Relaxed surfaces of Nb2CGa (P63/mmc)

Miller indices refer to the conventional cell with roughly a = 3.1 Å, c = 13.6 Å. A slab's termination, or an adsorbate's site, needn't be the most stable one. Unless it was free, the lattice is the bulk crystal's, which may come from another functional.

A (0001) slab (2 C, 2 Ga and 4 Nb atoms), relaxed in RPBE with the first 3 atoms held:
8
Lattice="3.1636 0 0 -1.5818 2.7397 0 0 0 26.2861" pbc="T T F"
Ga 1.582 0.913 12.037
Nb 0 1.826 14.249
C 0 0 15.466
Nb 1.582 0.913 7.431
C 0 0 8.573
Nb 0 1.826 9.807
Nb 1.582 0.913 16.682
Ga 0 1.826 18.919

A (0001) slab with CO added as an adsorbate (7 C, 6 Ga, 12 Nb and 1 O atoms), relaxed in RPBE with the first 15 atoms held:
26
Lattice="0 5.4795 0 -4.7454 2.7397 0 0 0 26.2861" pbc="T T F"
Ga -3.164 1.826 6.117
Ga 0 1.826 6.117
Ga -1.582 4.566 6.117
Nb -1.582 0.913 8.354
Nb -3.164 3.653 8.354
Nb 0 3.653 8.354
C 0 0 9.57
C -1.582 2.74 9.57
C -3.164 5.479 9.57
Nb -3.164 1.826 10.787
Nb 0 1.826 10.787
Nb -1.582 4.566 10.787
Ga -1.582 0.913 12.999
Ga -3.164 3.653 12.999
Ga 0 3.653 12.999
Nb -3.163 1.835 15.221
Nb -4.737 4.562 15.222
Nb -1.588 4.563 15.176
C -1.572 2.763 16.437
C -3.138 5.476 16.437
C 0 0 16.466
Nb -0.029 3.692 17.632
Nb -1.562 6.348 17.632
Nb -3.045 3.721 17.697
C -1.717 4.488 19.037
O -0.68 5.085 19.524

A (0001) slab with CO added as an adsorbate (7 C, 6 Ga, 12 Nb and 1 O atoms), relaxed in RPBE with the first 15 atoms held:
26
Lattice="0 5.4795 0 -4.7454 2.7397 0 0 0 26.2861" pbc="T T F"
Ga -3.164 1.826 6.117
Ga 0 1.826 6.117
Ga -1.582 4.566 6.117
Nb -1.582 0.913 8.354
Nb -3.164 3.653 8.354
Nb 0 3.653 8.354
C 0 0 9.57
C -1.582 2.74 9.57
C -3.164 5.479 9.57
Nb -3.164 1.826 10.787
Nb 0 1.826 10.787
Nb -1.582 4.566 10.787
Ga -1.582 0.913 12.999
Ga -3.164 3.653 12.999
Ga 0 3.653 12.999
Nb 0 1.846 15.214
Nb -1.588 4.549 15.217
Nb -3.157 7.288 15.217
C 0 5.478 16.35
C -1.599 2.744 16.48
C -3.146 5.483 16.48
Nb -3.221 3.617 17.61
Nb -1.524 6.357 17.61
Nb 0 3.732 17.66
C -4.744 7.917 19.118
O -4.745 3.614 19.585

A (0001) slab with CO added as an adsorbate (7 C, 6 Ga, 12 Nb and 1 O atoms), relaxed in RPBE with the first 15 atoms held:
26
Lattice="0 5.4795 0 -4.7454 2.7397 0 0 0 26.2861" pbc="T T F"
Ga -3.164 1.826 6.117
Ga 0 1.826 6.117
Ga -1.582 4.566 6.117
Nb -1.582 0.913 8.354
Nb -3.164 3.653 8.354
Nb 0 3.653 8.354
C 0 0 9.57
C -1.582 2.74 9.57
C -3.164 5.479 9.57
Nb -3.164 1.826 10.787
Nb 0 1.826 10.787
Nb -1.582 4.566 10.787
Ga -1.582 0.913 12.999
Ga -3.164 3.653 12.999
Ga 0 3.653 12.999
Nb -3.164 1.832 15.22
Nb -4.74 4.563 15.22
Nb -1.587 4.563 15.22
C -1.576 2.736 16.457
C -3.164 5.486 16.457
C -0.006 5.476 16.457
Nb -1.582 0.913 17.609
Nb -3.164 3.653 17.635
Nb 0 3.653 17.609
C -3.164 3.653 19.769
O -3.164 3.653 20.936
